Relaxed crystal structures

Cr5Si3 (I4/mcm), relaxed in r2SCAN:
{"group": "I4/mcm", "cell": {"a": 9.172, "c": 4.637}, "sites": [["Cr", "4b", 0, 0.5, 0.25], ["Cr", "16k", 0.078, 0.2262, 0], ["Si", "4a", 0, 0, 0.25], ["Si", "8h", 0.1647, 0.6647, 0]]}

Cr5Si3 (I4/mcm), no spin, relaxed in r2SCAN:
{"group": "I4/mcm", "cell": {"a": 9.001, "c": 4.546}, "sites": [["Cr", "4b", 0, 0.5, 0.25], ["Cr", "16k", 0.076, 0.2277, 0], ["Si", "4a", 0, 0, 0.25], ["Si", "8h", 0.1675, 0.6675, 0]]}

Cr5Si3 (P63/mcm), relaxed in r2SCAN:
{"group": "P6_3/mcm", "cell": {"a": 6.984, "c": 4.73}, "sites": [["Cr", "4d", "1/3", "2/3", 0], ["Cr", "6g", 0.2404, 0, 0.25], ["Si", "6g", 0.6006, 0, 0.25]]}

Cr5Si3 (P63/mcm), relaxed in PBEsol:
{"group": "P6_3/mcm", "cell": {"a": 6.847, "c": 4.596}, "sites": [["Cr", "4d", "1/3", "2/3", 0], ["Cr", "6g", 0.2351, 0, 0.25], ["Si", "6g", 0.6031, 0, 0.25]]}

Cr5Si3 (F222), relaxed in r2SCAN:
{"group": "F222", "cell": {"a": 8.523, "b": 8.631, "c": 11.43}, "sites": [["Cr", "8g", 0, 0, 0.2377], ["Cr", "16k", 0.0909, 0.2498, 0.5932], ["Cr", "16k", 0.2481, 0.0902, 0.402], ["Si", "4a", 0, 0, 0], ["Si", "4b", 0, 0, 0.5], ["Si", "8i", 0.25, 0.6124, 0.25], ["Si", "8j", 0.1064, 0.25, 0.25]]}

Fe5Si3 (Pbam), relaxed in r2SCAN:
{"group": "Pbam", "cell": {"a": 4.903, "b": 9.655, "c": 3.798}, "sites": [["Fe", "2a", 0, 0, 0], ["Fe", "4g", 0.0752, 0.2498, 0], ["Fe", "4h", 0.1853, 0.6086, 0.5], ["Si", "2c", 0, 0.5, 0], ["Si", "4h", 0.1801, 0.862, 0.5]]}

Fe5Si3 (I4/mcm), relaxed in r2SCAN:
{"group": "I4/mcm", "cell": {"a": 8.871, "c": 4.603}, "sites": [["Fe", "4b", 0, 0.5, 0.25], ["Fe", "16k", 0.0753, 0.2216, 0], ["Si", "4a", 0, 0, 0.25], ["Si", "8h", 0.1651, 0.6651, 0]]}

Fe5Si3 (I4/mcm), no spin, relaxed in r2SCAN:
{"group": "I4/mcm", "cell": {"a": 8.61, "c": 4.55}, "sites": [["Fe", "4b", 0, 0.5, 0.25], ["Fe", "16k", 0.0762, 0.2197, 0], ["Si", "4a", 0, 0, 0.25], ["Si", "8h", 0.1661, 0.6661, 0]]}

Fe5Si3 (I4/mcm), relaxed in PBEsol:
{"group": "I4/mcm", "cell": {"a": 8.747, "c": 4.547}, "sites": [["Fe", "4b", 0, 0.5, 0.25], ["Fe", "16k", 0.0751, 0.222, 0], ["Si", "4a", 0, 0, 0.25], ["Si", "8h", 0.1661, 0.6661, 0]]}

Co5Si3 (I4/mcm), relaxed in r2SCAN:
{"group": "I4/mcm", "cell": {"a": 8.648, "c": 4.64}, "sites": [["Co", "4b", 0, 0.5, 0.25], ["Co", "16k", 0.0786, 0.2161, 0], ["Si", "4a", 0, 0, 0.25], ["Si", "8h", 0.1612, 0.6612, 0]]}

Co5Si3 (Cmmm), relaxed in r2SCAN:
{"group": "Cmmm", "cell": {"a": 7.218, "b": 6.304, "c": 3.652}, "sites": [["Co", "2a", 0, 0, 0], ["Co", "4e", 0.25, 0.25, 0], ["Co", "4j", 0, 0.2914, 0.5], ["Si", "2b", 0.5, 0, 0], ["Si", "4h", 0.2137, 0, 0.5]]}

Fe5Si3 (Cmmm), no spin, relaxed in r2SCAN:
{"group": "Cmmm", "cell": {"a": 7.741, "b": 5.476, "c": 3.85}, "sites": [["Fe", "2a", 0, 0, 0], ["Fe", "4e", 0.25, 0.25, 0], ["Fe", "4j", 0, 0.2585, 0.5], ["Si", "2b", 0.5, 0, 0], ["Si", "4h", 0.2384, 0, 0.5]]}

Fe5Si3 (Cmmm), relaxed in r2SCAN:
{"group": "Cmmm", "cell": {"a": 7.797, "b": 5.525, "c": 3.872}, "sites": [["Fe", "2a", 0, 0, 0], ["Fe", "4e", 0.25, 0.25, 0], ["Fe", "4j", 0, 0.2584, 0.5], ["Si", "2b", 0.5, 0, 0], ["Si", "4h", 0.2431, 0, 0.5]]}

Fe5Si3 (P4/mmm), relaxed in r2SCAN:
{"group": "P4/mmm", "cell": {"a": 2.839, "c": 10.869}, "sites": [["Fe", "1a", 0, 0, 0], ["Fe", "2g", 0, 0, 0.2489], ["Fe", "2h", 0.5, 0.5, 0.3738], ["Si", "2h", 0.5, 0.5, 0.1234], ["Si", "1b", 0, 0, 0.5]]}
